Relaxed structures from a DFT study of the Rh2Si-terminated MnP-type RhSi(101) / 2.6 O atoms per nm² / Rh2Si-terminated MnP-type RhSi(101) junction

They can include metastable forms and reference structures, such as a clean host or a free molecule. Learned potentials proposed many of the starting structures, and made any amorphous part.

The stack (2 O, 72 Rh and 72 Si atoms), relaxed in r2SCAN under constraints:
146
Lattice="8.9985 0 0 -3.1828 8.7059 0 0 0 37" pbc="T T F"
Rh 1.142 2.062 6.517
Rh 5.627 2.057 6.5
Rh 0.081 4.964 6.517
Rh 4.566 4.959 6.5
Rh -0.98 7.866 6.517
Rh 3.505 7.861 6.5
Si 7.887 2.883 6.746
Si 6.826 5.785 6.746
Si 5.765 8.687 6.746
Si 3.404 1.244 7.222
Si 2.343 4.146 7.222
Si 1.282 7.048 7.222
Si 5.704 0.441 8.284
Si 4.643 3.342 8.284
Si 3.582 6.244 8.284
Si 0.16 1.703 8.76
Si -0.901 4.605 8.76
Si -1.962 7.507 8.76
Rh 2.42 2.53 9.007
Rh 6.906 2.525 8.989
Rh 1.36 5.432 9.007
Rh 5.845 5.427 8.989
Rh 0.299 8.334 9.007
Rh 4.784 8.329 8.989
Rh 1.105 0.404 10.685
Rh 5.619 0.409 10.702
Rh 0.044 3.306 10.685
Rh 4.558 3.311 10.702
Rh -1.017 6.208 10.685
Rh 3.497 6.213 10.702
Si 3.365 1.23 10.931
Si 2.305 4.132 10.931
Si 1.244 7.034 10.931
Si 6.82 2.493 11.407
Si 5.759 5.395 11.407
Si 4.698 8.297 11.407
Si 0.122 1.692 12.47
Si -0.938 4.59 12.47
Si -2.008 7.491 12.468
Si 4.642 0.054 12.929
Si 3.573 2.951 12.942
Si 2.51 5.853 12.949
Rh 2.388 0.868 13.161
Rh 6.903 0.881 13.187
Rh 1.325 3.773 13.177
Rh 5.835 3.777 13.19
Rh 0.262 6.685 13.167
Rh 4.771 6.68 13.196
Rh 0.049 1.648 14.885
Rh 4.54 1.635 14.857
Rh 3.459 4.547 14.869
Rh -1.025 4.568 14.878
Rh -2.092 7.465 14.884
Rh 2.398 7.493 14.869
Si 6.803 2.482 15.125
Si 5.726 5.377 15.128
Si 4.66 8.295 15.131
Si 2.331 0.806 15.549
Si 1.218 3.727 15.623
Si 0.169 6.686 15.562
Si 3.57 2.922 16.615
Si 2.52 5.872 16.592
Si 4.596 0.05 16.689
Si 8.06 1.321 17.17
Si 6.998 4.217 17.151
Si 5.904 7.123 17.162
Rh 4.773 5.018 17.343
Rh 1.335 1.974 17.372
Rh 5.83 2.102 17.357
Rh 0.222 5.138 17.357
Rh -0.822 7.93 17.384
Rh 3.664 8.004 17.389
Si 1.295 3.72 18.865
Rh 2.568 5.815 18.927
Rh 3.588 2.843 18.977
Rh 4.455 0.022 19.123
Rh 7.87 2.997 19.121
Rh 6.81 5.848 19.129
Rh 8.962 0.014 19.157
Si 2.224 0.837 19.359
Si -0.031 6.719 19.351
Si 5.708 2.105 19.834
Si 4.615 4.946 19.797
Si 3.533 7.914 19.851
O 1.036 5.796 20.265
O 1.45 3.436 20.498
Si 7.956 1.311 20.94
Si 6.868 4.278 20.99
Si 5.781 7.119 20.961
Si 2.51 2.516 21.431
Si 0.267 8.383 21.441
Rh 5.712 0.499 21.641
Rh 1.22 0.502 21.674
Rh 4.674 3.379 21.664
Rh 3.621 6.234 21.664
Rh -1.097 6.378 21.814
Rh -0.077 3.41 21.852
Si 1.189 5.498 21.886
Rh 7.826 1.226 23.407
Rh 3.312 1.299 23.406
Rh 2.258 4.126 23.425
Rh 6.716 4.206 23.447
Rh 5.664 7.126 23.435
Rh 1.181 7.209 23.415
Si 5.584 2.101 23.635
Si 4.495 5.015 23.64
Si 3.44 7.905 23.628
Si 1.084 0.477 24.113
Si -0.034 3.359 24.182
Si -1.076 6.293 24.166
Si 2.312 2.581 25.201
Si 1.251 5.483 25.201
Si 0.19 8.385 25.201
Si 6.828 0.942 25.677
Si 5.767 3.844 25.677
Si 4.706 6.746 25.677
Rh 0.089 1.768 25.923
Rh 4.575 1.763 25.906
Rh -0.972 4.67 25.923
Rh 3.514 4.665 25.906
Rh -2.032 7.572 25.923
Rh 2.453 7.567 25.906
Rh 2.227 2.55 27.618
Rh 6.712 2.544 27.601
Rh 5.651 5.446 27.601
Rh 1.166 5.452 27.618
Rh 4.59 8.348 27.601
Rh 0.105 8.354 27.618
Si 1.034 0.469 27.847
Si -0.027 3.371 27.847
Si -1.087 6.273 27.847
Si 4.489 1.732 28.323
Si 3.428 4.634 28.323
Si 2.367 7.536 28.323
Si 6.789 0.928 29.385
Si 5.728 3.83 29.385
Si 4.668 6.732 29.385
Si 1.245 2.191 29.861
Si 0.184 5.093 29.861
Si -0.877 7.995 29.861
Rh 0.053 0.11 30.09
Rh 4.567 0.115 30.108
Rh -1.008 3.012 30.09
Rh 3.506 3.017 30.108
Rh -2.069 5.914 30.09
Rh 2.445 5.919 30.108

One of the parted halves (2 O, 30 Rh and 30 Si atoms), relaxed in r2SCAN with the first 36 atoms held:
62
Lattice="8.9985 0 0 -3.1828 8.7059 0 0 0 37" pbc="T T F"
Rh 1.142 2.062 6.517
Rh 5.627 2.057 6.5
Rh 0.081 4.964 6.517
Rh 4.566 4.959 6.5
Rh -0.98 7.866 6.517
Rh 3.505 7.861 6.5
Si 7.887 2.883 6.746
Si 6.826 5.785 6.746
Si 5.765 8.687 6.746
Si 3.404 1.244 7.222
Si 2.343 4.146 7.222
Si 1.282 7.048 7.222
Si 5.704 0.441 8.284
Si 4.643 3.342 8.284
Si 3.582 6.244 8.284
Si 0.16 1.703 8.76
Si -0.901 4.605 8.76
Si -1.962 7.507 8.76
Rh 2.42 2.53 9.007
Rh 6.906 2.525 8.989
Rh 1.36 5.432 9.007
Rh 5.845 5.427 8.989
Rh 0.299 8.334 9.007
Rh 4.784 8.329 8.989
Rh 1.105 0.404 10.685
Rh 5.619 0.409 10.702
Rh 0.044 3.306 10.685
Rh 4.558 3.311 10.702
Rh -1.017 6.208 10.685
Rh 3.497 6.213 10.702
Si 3.365 1.23 10.931
Si 2.305 4.132 10.931
Si 1.244 7.034 10.931
Si 6.82 2.493 11.407
Si 5.759 5.395 11.407
Si 4.698 8.297 11.407
Si 0.148 1.707 12.519
Si -0.932 4.597 12.485
Si -1.993 7.49 12.477
Si 4.661 0.083 12.983
Si 3.591 2.954 13.013
Si 2.557 5.856 12.98
Rh 2.362 0.844 13.175
Rh 6.926 0.94 13.19
Rh 1.304 3.801 13.153
Rh 5.868 3.773 13.163
Rh 0.257 6.664 13.161
Rh 4.821 6.656 13.163
Rh 2.549 7.525 14.673
Rh 4.593 1.679 14.758
Rh 3.516 4.57 14.751
Rh 0.151 1.79 14.94
Rh -1.07 4.546 14.863
Rh -2.104 7.351 14.853
Si 4.801 8.38 14.983
Si 6.829 2.473 15.095
Si 5.711 5.35 15.082
Si 0.521 6.768 15.512
Si 2.508 0.858 15.57
Si 1.397 3.873 15.557
O 0.566 5.258 16.279
O -0.439 7.953 16.258

One of the parted halves (1 O, 30 Rh and 30 Si atoms), relaxed in r2SCAN with the first 36 atoms held:
61
Lattice="8.9985 0 0 -3.1828 8.7059 0 0 0 37" pbc="T T F"
Rh 1.142 2.062 6.517
Rh 5.627 2.057 6.5
Rh 0.081 4.964 6.517
Rh 4.566 4.959 6.5
Rh -0.98 7.866 6.517
Rh 3.505 7.861 6.5
Si 7.887 2.883 6.746
Si 6.826 5.785 6.746
Si 5.765 8.687 6.746
Si 3.404 1.244 7.222
Si 2.343 4.146 7.222
Si 1.282 7.048 7.222
Si 5.704 0.441 8.284
Si 4.643 3.342 8.284
Si 3.582 6.244 8.284
Si 0.16 1.703 8.76
Si -0.901 4.605 8.76
Si -1.962 7.507 8.76
Rh 2.42 2.53 9.007
Rh 6.906 2.525 8.989
Rh 1.36 5.432 9.007
Rh 5.845 5.427 8.989
Rh 0.299 8.334 9.007
Rh 4.784 8.329 8.989
Rh 1.105 0.404 10.685
Rh 5.619 0.409 10.702
Rh 0.044 3.306 10.685
Rh 4.558 3.311 10.702
Rh -1.017 6.208 10.685
Rh 3.497 6.213 10.702
Si 3.365 1.23 10.931
Si 2.305 4.132 10.931
Si 1.244 7.034 10.931
Si 6.82 2.493 11.407
Si 5.759 5.395 11.407
Si 4.698 8.297 11.407
Si 0.145 1.693 12.509
Si -0.933 4.592 12.486
Si -1.988 7.504 12.508
Si 4.668 0.075 13.007
Si 3.621 2.952 13.013
Si 2.543 5.871 13.005
Rh 2.382 0.876 13.138
Rh 1.313 3.77 13.146
Rh 6.937 0.906 13.183
Rh 5.884 3.749 13.161
Rh 0.244 6.665 13.155
Rh 4.799 6.723 13.196
Rh 3.555 4.582 14.726
Rh 2.478 7.511 14.739
Rh 4.594 1.664 14.773
Rh 0.177 1.697 14.923
Rh -1.081 4.492 14.864
Rh -1.973 7.555 14.919
Si 5.796 5.448 15.006
Si 6.828 2.436 15.088
Si 4.738 8.333 15.052
Si 2.451 0.919 15.528
Si 1.444 3.796 15.521
Si 0.37 6.726 15.537
O 0.585 5.138 16.217

One of the parted halves (1 O, 41 Rh and 41 Si atoms), relaxed in r2SCAN with the first 36 atoms held:
83
Lattice="8.9985 0 0 -3.1828 8.7059 0 0 0 37" pbc="T T F"
Si 2.574 2.586 25.045
Si 1.513 5.488 25.045
Si 0.452 8.39 25.045
Si 7.089 0.947 25.521
Si 6.028 3.849 25.521
Si 4.967 6.751 25.521
Rh 4.836 1.768 25.75
Rh 3.775 4.67 25.75
Rh 2.714 7.572 25.75
Rh 0.351 1.773 25.767
Rh -0.71 4.675 25.767
Rh -1.771 7.577 25.767
Rh 6.973 2.549 27.445
Rh 5.912 5.451 27.445
Rh 4.851 8.353 27.445
Rh 2.488 2.554 27.462
Rh 1.427 5.456 27.462
Rh 0.366 8.358 27.462
Si 1.296 0.474 27.691
Si 0.235 3.376 27.691
Si -0.826 6.278 27.691
Si 4.75 1.737 28.167
Si 3.689 4.639 28.167
Si 2.629 7.541 28.167
Si 7.051 0.933 29.229
Si 5.99 3.835 29.229
Si 4.929 6.737 29.229
Si 1.507 2.196 29.705
Si 0.446 5.098 29.705
Si -0.615 8 29.705
Rh 0.315 0.115 29.934
Rh -0.746 3.017 29.934
Rh -1.807 5.919 29.934
Rh 4.828 0.12 29.952
Rh 3.767 3.022 29.952
Rh 2.706 5.924 29.952
O 1.122 5.147 16.455
Si 3.518 2.915 16.791
Si 2.558 5.878 16.846
Si 4.522 0.043 16.857
Si 8.003 1.346 17.309
Si 5.963 7.026 17.343
Rh 5.687 1.97 17.37
Rh 4.63 5.034 17.362
Rh 3.675 7.912 17.366
Rh 1.35 2.124 17.495
Rh -0.765 7.931 17.619
Si 0.856 4.363 17.983
Rh -0.981 2.99 18.996
Rh 0.046 0.042 19.071
Rh 3.562 3.02 19.144
Rh -2.008 5.789 19.089
Rh 2.481 5.762 19.222
Rh 1.449 8.665 19.194
Si 2.328 0.928 19.26
Si 0.223 6.595 19.33
Si 5.774 2.156 19.724
Si 4.794 5.003 19.749
Si 3.689 7.908 19.786
Si 8.095 1.407 20.822
Si 6.033 7.111 20.841
Si 7.074 4.178 20.865
Si 2.569 2.652 21.3
Si 1.541 5.429 21.365
Si 0.438 8.387 21.357
Rh 1.371 0.567 21.53
Rh 5.924 0.535 21.593
Rh 0.309 3.393 21.64
Rh 4.859 3.429 21.615
Rh -0.709 6.26 21.578
Rh 3.833 6.31 21.608
Rh 3.531 1.303 23.254
Rh 8.063 1.281 23.29
Rh 2.493 4.192 23.282
Rh 6.992 4.218 23.301
Rh 1.429 7.098 23.261
Rh 5.963 7.119 23.279
Si 5.809 2.12 23.499
Si 4.749 5.031 23.512
Si 3.686 7.922 23.491
Si 1.327 0.492 23.965
Si 0.261 3.383 23.988
Si -0.787 6.289 23.986

One of the parted halves (2 O, 41 Rh and 41 Si atoms), relaxed in r2SCAN with the first 36 atoms held:
84
Lattice="8.9985 0 0 -3.1828 8.7059 0 0 0 37" pbc="T T F"
Rh 1.142 2.062 6.517
Rh 5.627 2.057 6.5
Rh 0.081 4.964 6.517
Rh 4.566 4.959 6.5
Rh -0.98 7.866 6.517
Rh 3.505 7.861 6.5
Si 7.887 2.883 6.746
Si 6.826 5.785 6.746
Si 5.765 8.687 6.746
Si 3.404 1.244 7.222
Si 2.343 4.146 7.222
Si 1.282 7.048 7.222
Si 5.704 0.441 8.284
Si 4.643 3.342 8.284
Si 3.582 6.244 8.284
Si 0.16 1.703 8.76
Si -0.901 4.605 8.76
Si -1.962 7.507 8.76
Rh 2.42 2.53 9.007
Rh 6.906 2.525 8.989
Rh 1.36 5.432 9.007
Rh 5.845 5.427 8.989
Rh 0.299 8.334 9.007
Rh 4.784 8.329 8.989
Rh 1.105 0.404 10.685
Rh 5.619 0.409 10.702
Rh 0.044 3.306 10.685
Rh 4.558 3.311 10.702
Rh -1.017 6.208 10.685
Rh 3.497 6.213 10.702
Si 3.365 1.23 10.931
Si 2.305 4.132 10.931
Si 1.244 7.034 10.931
Si 6.82 2.493 11.407
Si 5.759 5.395 11.407
Si 4.698 8.297 11.407
Si -0.931 4.591 12.435
Si 0.118 1.704 12.469
Si -2.001 7.482 12.461
Si 3.579 2.932 12.936
Si 4.66 0.057 12.955
Si 2.52 5.861 12.962
Rh 2.364 0.851 13.17
Rh 6.905 0.9 13.208
Rh 1.36 3.77 13.17
Rh 5.817 3.758 13.153
Rh 0.279 6.706 13.179
Rh 4.786 6.681 13.203
Rh -1.068 4.532 14.728
Rh 4.507 1.623 14.87
Rh 0.025 1.821 14.883
Rh 3.482 4.536 14.886
Rh -2.012 7.378 14.869
Rh 2.435 7.471 14.914
Si 5.779 5.319 15.089
Si 4.763 8.359 15.105
Si 6.712 2.556 15.177
Si 2.275 0.827 15.548
Si 1.31 3.777 15.63
Si 0.254 6.663 15.631
O 0.415 5.085 16.279
Si 4.617 0.027 16.717
Si 3.553 2.931 16.687
Si 3.14 6.013 16.698
Si 8.122 1.505 17.12
Si 6.023 7.032 17.081
Rh 5.028 4.798 17.247
Rh 3.759 8.172 17.323
Rh 1.377 2.118 17.353
Rh 5.809 2.084 17.364
Rh -0.781 7.963 17.35
Rh 2.748 5.938 18.939
Rh 0.153 0.105 18.978
Rh 3.512 2.987 19.03
Rh -2.149 5.898 19.046
Rh 7.972 2.751 19.104
Rh 1.403 8.616 19.064
Si 2.445 0.885 19.242
Si 1.231 3.526 19.312
Si 5.832 3.733 19.252
Si 0.082 6.705 19.27
Si 4.777 6.838 19.283
Si 6.821 0.732 19.442
O 0.815 5.173 19.435

One of the parted halves (30 Rh and 30 Si atoms), relaxed in r2SCAN with the first 36 atoms held:
60
Lattice="8.9985 0 0 -3.1828 8.7059 0 0 0 37" pbc="T T F"
Si 2.574 2.586 25.045
Si 1.513 5.488 25.045
Si 0.452 8.39 25.045
Si 7.089 0.947 25.521
Si 6.028 3.849 25.521
Si 4.967 6.751 25.521
Rh 4.836 1.768 25.75
Rh 3.775 4.67 25.75
Rh 2.714 7.572 25.75
Rh 0.351 1.773 25.767
Rh -0.71 4.675 25.767
Rh -1.771 7.577 25.767
Rh 6.973 2.549 27.445
Rh 5.912 5.451 27.445
Rh 4.851 8.353 27.445
Rh 2.488 2.554 27.462
Rh 1.427 5.456 27.462
Rh 0.366 8.358 27.462
Si 1.296 0.474 27.691
Si 0.235 3.376 27.691
Si -0.826 6.278 27.691
Si 4.75 1.737 28.167
Si 3.689 4.639 28.167
Si 2.629 7.541 28.167
Si 7.051 0.933 29.229
Si 5.99 3.835 29.229
Si 4.929 6.737 29.229
Si 1.507 2.196 29.705
Si 0.446 5.098 29.705
Si -0.615 8 29.705
Rh 0.315 0.115 29.934
Rh -0.746 3.017 29.934
Rh -1.807 5.919 29.934
Rh 4.828 0.12 29.952
Rh 3.767 3.022 29.952
Rh 2.706 5.924 29.952
Si 7.075 2.586 21.286
Si 6.014 5.489 21.285
Si 4.953 8.39 21.285
Si 2.513 2.563 21.429
Si 1.452 5.466 21.429
Si 0.393 8.367 21.427
Rh 1.363 0.497 21.6
Rh 0.301 3.399 21.601
Rh -0.76 6.302 21.601
Rh 5.874 0.501 21.663
Rh 4.813 3.404 21.663
Rh 3.752 6.305 21.663
Rh 3.543 1.294 23.275
Rh 8.053 1.296 23.279
Rh 2.481 4.196 23.275
Rh 6.99 4.202 23.278
Rh 1.42 7.1 23.275
Rh 5.93 7.103 23.279
Si 5.776 2.11 23.507
Si 4.713 5.012 23.507
Si 3.653 7.913 23.507
Si 1.334 0.488 23.954
Si 0.272 3.389 23.954
Si -0.788 6.291 23.954

One of the parted halves (30 Rh and 30 Si atoms), relaxed in r2SCAN with the first 36 atoms held:
60
Lattice="8.9985 0 0 -3.1828 8.7059 0 0 0 37" pbc="T T F"
Rh 1.142 2.062 6.517
Rh 5.627 2.057 6.5
Rh 0.081 4.964 6.517
Rh 4.566 4.959 6.5
Rh -0.98 7.866 6.517
Rh 3.505 7.861 6.5
Si 7.887 2.883 6.746
Si 6.826 5.785 6.746
Si 5.765 8.687 6.746
Si 3.404 1.244 7.222
Si 2.343 4.146 7.222
Si 1.282 7.048 7.222
Si 5.704 0.441 8.284
Si 4.643 3.342 8.284
Si 3.582 6.244 8.284
Si 0.16 1.703 8.76
Si -0.901 4.605 8.76
Si -1.962 7.507 8.76
Rh 2.42 2.53 9.007
Rh 6.906 2.525 8.989
Rh 1.36 5.432 9.007
Rh 5.845 5.427 8.989
Rh 0.299 8.334 9.007
Rh 4.784 8.329 8.989
Rh 1.105 0.404 10.685
Rh 5.619 0.409 10.702
Rh 0.044 3.306 10.685
Rh 4.558 3.311 10.702
Rh -1.017 6.208 10.685
Rh 3.497 6.213 10.702
Si 3.365 1.23 10.931
Si 2.305 4.132 10.931
Si 1.244 7.034 10.931
Si 6.82 2.493 11.407
Si 5.759 5.395 11.407
Si 4.698 8.297 11.407
Si 0.122 1.689 12.497
Si -0.939 4.592 12.497
Si -2.001 7.493 12.497
Si 4.68 0.067 12.944
Si 3.619 2.969 12.944
Si 2.557 5.871 12.944
Rh 2.402 0.878 13.171
Rh 6.911 0.882 13.175
Rh 1.341 3.779 13.172
Rh 5.851 3.784 13.176
Rh 0.279 6.684 13.172
Rh 4.789 6.686 13.175
Rh 4.58 1.675 14.789
Rh 3.518 4.577 14.788
Rh 2.457 7.479 14.789
Rh 0.091 1.678 14.851
Rh -0.97 4.58 14.85
Rh -2.032 7.483 14.851
Si 6.878 2.514 15.025
Si 5.817 5.417 15.024
Si 4.755 8.318 15.025
Si 2.317 2.491 15.165
Si 1.256 5.394 15.164
Si 0.194 8.296 15.166

One of the parted halves (2 O, 41 Rh and 41 Si atoms), relaxed in r2SCAN with the first 36 atoms held:
84
Lattice="8.9985 0 0 -3.1828 8.7059 0 0 0 37" pbc="T T F"
Si 2.574 2.586 25.045
Si 1.513 5.488 25.045
Si 0.452 8.39 25.045
Si 7.089 0.947 25.521
Si 6.028 3.849 25.521
Si 4.967 6.751 25.521
Rh 4.836 1.768 25.75
Rh 3.775 4.67 25.75
Rh 2.714 7.572 25.75
Rh 0.351 1.773 25.767
Rh -0.71 4.675 25.767
Rh -1.771 7.577 25.767
Rh 6.973 2.549 27.445
Rh 5.912 5.451 27.445
Rh 4.851 8.353 27.445
Rh 2.488 2.554 27.462
Rh 1.427 5.456 27.462
Rh 0.366 8.358 27.462
Si 1.296 0.474 27.691
Si 0.235 3.376 27.691
Si -0.826 6.278 27.691
Si 4.75 1.737 28.167
Si 3.689 4.639 28.167
Si 2.629 7.541 28.167
Si 7.051 0.933 29.229
Si 5.99 3.835 29.229
Si 4.929 6.737 29.229
Si 1.507 2.196 29.705
Si 0.446 5.098 29.705
Si -0.615 8 29.705
Rh 0.315 0.115 29.934
Rh -0.746 3.017 29.934
Rh -1.807 5.919 29.934
Rh 4.828 0.12 29.952
Rh 3.767 3.022 29.952
Rh 2.706 5.924 29.952
O 3.019 4.393 15.953
O -2.07 7.363 16.184
Si 3.495 2.971 16.775
Si 1.406 8.648 16.817
Si 3.468 5.64 16.977
Si 5.803 6.871 17.233
Si 8.02 1.342 17.302
Rh 5.723 1.919 17.307
Rh 3.635 7.966 17.356
Rh -0.673 7.945 17.525
Rh 1.361 2.131 17.608
Rh 5.373 4.53 17.631
Rh -3.111 8.685 19.035
Rh -0.994 2.937 19.058
Rh 3.545 2.955 19.148
Rh 2.47 5.884 19.146
Rh 4.612 0.017 19.2
Si 1.25 3.818 19.249
Rh -1.995 5.922 19.165
Si 2.345 0.845 19.279
Si 0.238 6.638 19.289
Si 5.801 2.149 19.705
Si 4.764 4.999 19.834
Si 3.702 7.94 19.761
Si 8.143 1.359 20.83
Si 7.082 4.231 20.856
Si 6.029 7.144 20.888
Si 2.575 2.598 21.339
Si 1.536 5.482 21.371
Si 0.478 8.39 21.373
Rh 1.39 0.508 21.544
Rh 5.949 0.552 21.582
Rh 0.334 3.418 21.567
Rh 4.87 3.389 21.598
Rh -0.692 6.322 21.601
Rh 3.812 6.35 21.586
Rh 3.547 1.296 23.26
Rh 8.076 1.313 23.278
Rh 2.501 4.2 23.26
Rh 7.01 4.195 23.284
Rh 1.444 7.111 23.277
Rh 5.944 7.113 23.287
Si 5.815 2.118 23.508
Si 4.762 5.024 23.501
Si 3.696 7.944 23.503
Si 1.332 0.49 23.977
Si 0.273 3.391 23.981
Si -0.785 6.289 23.992

One of the parted halves (1 O, 30 Rh and 30 Si atoms), relaxed in r2SCAN with the first 36 atoms held:
61
Lattice="8.9985 0 0 -3.1828 8.7059 0 0 0 37" pbc="T T F"
Rh 1.142 2.062 6.517
Rh 5.627 2.057 6.5
Rh 0.081 4.964 6.517
Rh 4.566 4.959 6.5
Rh -0.98 7.866 6.517
Rh 3.505 7.861 6.5
Si 7.887 2.883 6.746
Si 6.826 5.785 6.746
Si 5.765 8.687 6.746
Si 3.404 1.244 7.222
Si 2.343 4.146 7.222
Si 1.282 7.048 7.222
Si 5.704 0.441 8.284
Si 4.643 3.342 8.284
Si 3.582 6.244 8.284
Si 0.16 1.703 8.76
Si -0.901 4.605 8.76
Si -1.962 7.507 8.76
Rh 2.42 2.53 9.007
Rh 6.906 2.525 8.989
Rh 1.36 5.432 9.007
Rh 5.845 5.427 8.989
Rh 0.299 8.334 9.007
Rh 4.784 8.329 8.989
Rh 1.105 0.404 10.685
Rh 5.619 0.409 10.702
Rh 0.044 3.306 10.685
Rh 4.558 3.311 10.702
Rh -1.017 6.208 10.685
Rh 3.497 6.213 10.702
Si 3.365 1.23 10.931
Si 2.305 4.132 10.931
Si 1.244 7.034 10.931
Si 6.82 2.493 11.407
Si 5.759 5.395 11.407
Si 4.698 8.297 11.407
Si 0.121 1.689 12.491
Si -0.932 4.595 12.487
Si -2.007 7.492 12.491
Si 4.673 0.069 12.932
Si 3.638 2.967 12.949
Si 2.548 5.871 12.948
Rh 2.401 0.889 13.151
Rh 6.915 0.883 13.155
Rh 1.376 3.761 13.155
Rh 5.857 3.794 13.195
Rh 0.259 6.698 13.173
Rh 4.79 6.676 13.201
Rh 0.084 1.663 14.842
Rh 4.585 1.665 14.762
Rh -0.934 4.537 14.833
Rh 2.441 7.492 14.762
Rh -2.027 7.551 14.84
Rh 3.39 4.52 14.872
Si 6.875 2.486 15.035
Si 4.729 8.326 15.035
Si 1.22 5.422 15.145
Si 5.966 5.48 15.131
Si 2.295 2.427 15.151
Si 0.198 8.316 15.187
O 4.85 5.058 16.196

One of the parted halves (1 O, 41 Rh and 41 Si atoms), relaxed in r2SCAN with the first 36 atoms held:
83
Lattice="8.9985 0 0 -3.1828 8.7059 0 0 0 37" pbc="T T F"
Si 2.574 2.586 25.045
Si 1.513 5.488 25.045
Si 0.452 8.39 25.045
Si 7.089 0.947 25.521
Si 6.028 3.849 25.521
Si 4.967 6.751 25.521
Rh 4.836 1.768 25.75
Rh 3.775 4.67 25.75
Rh 2.714 7.572 25.75
Rh 0.351 1.773 25.767
Rh -0.71 4.675 25.767
Rh -1.771 7.577 25.767
Rh 6.973 2.549 27.445
Rh 5.912 5.451 27.445
Rh 4.851 8.353 27.445
Rh 2.488 2.554 27.462
Rh 1.427 5.456 27.462
Rh 0.366 8.358 27.462
Si 1.296 0.474 27.691
Si 0.235 3.376 27.691
Si -0.826 6.278 27.691
Si 4.75 1.737 28.167
Si 3.689 4.639 28.167
Si 2.629 7.541 28.167
Si 7.051 0.933 29.229
Si 5.99 3.835 29.229
Si 4.929 6.737 29.229
Si 1.507 2.196 29.705
Si 0.446 5.098 29.705
Si -0.615 8 29.705
Rh 0.315 0.115 29.934
Rh -0.746 3.017 29.934
Rh -1.807 5.919 29.934
Rh 4.828 0.12 29.952
Rh 3.767 3.022 29.952
Rh 2.706 5.924 29.952
O 3.049 4.418 15.947
Si 3.495 2.981 16.764
Si 1.389 8.629 16.827
Si 3.497 5.679 16.957
Si 8.018 1.371 17.287
Rh 5.704 1.925 17.302
Si 5.911 6.928 17.331
Rh 3.657 7.982 17.346
Rh 1.355 2.154 17.597
Rh 5.385 4.567 17.603
Rh -0.763 7.906 17.581
Rh 0.062 0.005 19.051
Rh -1.004 2.954 19.062
Rh 3.545 2.982 19.134
Rh 2.494 5.88 19.144
Rh 4.623 0.001 19.182
Si 1.24 3.826 19.243
Rh -1.972 5.878 19.184
Si 2.344 0.851 19.26
Si 0.244 6.604 19.257
Si 5.786 2.144 19.701
Si 4.781 5.006 19.83
Si 3.704 7.942 19.76
Si 8.125 1.358 20.829
Si 7.068 4.217 20.878
Si 6.028 7.14 20.88
Si 2.575 2.6 21.325
Si 1.541 5.482 21.367
Si 0.474 8.388 21.354
Rh 1.393 0.515 21.542
Rh 5.937 0.543 21.589
Rh 0.333 3.416 21.567
Rh 4.86 3.389 21.601
Rh -0.682 6.317 21.604
Rh 3.808 6.35 21.594
Rh 3.542 1.296 23.26
Rh 8.074 1.312 23.278
Rh 2.498 4.198 23.261
Rh 7.008 4.195 23.29
Rh 1.442 7.11 23.279
Rh 5.946 7.114 23.286
Si 5.811 2.115 23.506
Si 4.758 5.026 23.499
Si 3.695 7.943 23.503
Si 1.331 0.49 23.973
Si 0.273 3.391 23.981
Si -0.784 6.29 23.991

One of the parted halves (2 O, 30 Rh and 30 Si atoms), relaxed in r2SCAN with the first 36 atoms held:
62
Lattice="8.9985 0 0 -3.1828 8.7059 0 0 0 37" pbc="T T F"
Rh 1.142 2.062 6.517
Rh 5.627 2.057 6.5
Rh 0.081 4.964 6.517
Rh 4.566 4.959 6.5
Rh -0.98 7.866 6.517
Rh 3.505 7.861 6.5
Si 7.887 2.883 6.746
Si 6.826 5.785 6.746
Si 5.765 8.687 6.746
Si 3.404 1.244 7.222
Si 2.343 4.146 7.222
Si 1.282 7.048 7.222
Si 5.704 0.441 8.284
Si 4.643 3.342 8.284
Si 3.582 6.244 8.284
Si 0.16 1.703 8.76
Si -0.901 4.605 8.76
Si -1.962 7.507 8.76
Rh 2.42 2.53 9.007
Rh 6.906 2.525 8.989
Rh 1.36 5.432 9.007
Rh 5.845 5.427 8.989
Rh 0.299 8.334 9.007
Rh 4.784 8.329 8.989
Rh 1.105 0.404 10.685
Rh 5.619 0.409 10.702
Rh 0.044 3.306 10.685
Rh 4.558 3.311 10.702
Rh -1.017 6.208 10.685
Rh 3.497 6.213 10.702
Si 3.365 1.23 10.931
Si 2.305 4.132 10.931
Si 1.244 7.034 10.931
Si 6.82 2.493 11.407
Si 5.759 5.395 11.407
Si 4.698 8.297 11.407
Si 0.129 1.694 12.486
Si -0.932 4.588 12.477
Si -1.974 7.511 12.519
Si 4.651 0.052 13.013
Si 3.618 2.954 12.98
Si 2.538 5.888 12.984
Rh 2.365 0.899 13.153
Rh 6.929 0.872 13.163
Rh 1.318 3.762 13.161
Rh 5.882 3.753 13.163
Rh 0.24 6.649 13.175
Rh 4.803 6.745 13.19
Rh 3.61 4.623 14.672
Rh 4.576 1.669 14.751
Rh 2.47 7.483 14.759
Rh -0.011 1.644 14.864
Rh -1.043 4.449 14.852
Rh -1.972 7.594 14.94
Si 5.862 5.478 14.983
Si 6.771 2.448 15.082
Si 4.706 8.276 15.096
Si 1.583 3.866 15.511
Si 2.457 0.97 15.558
Si 0.386 6.661 15.571
O 1.625 2.356 16.278
O 0.622 5.05 16.257
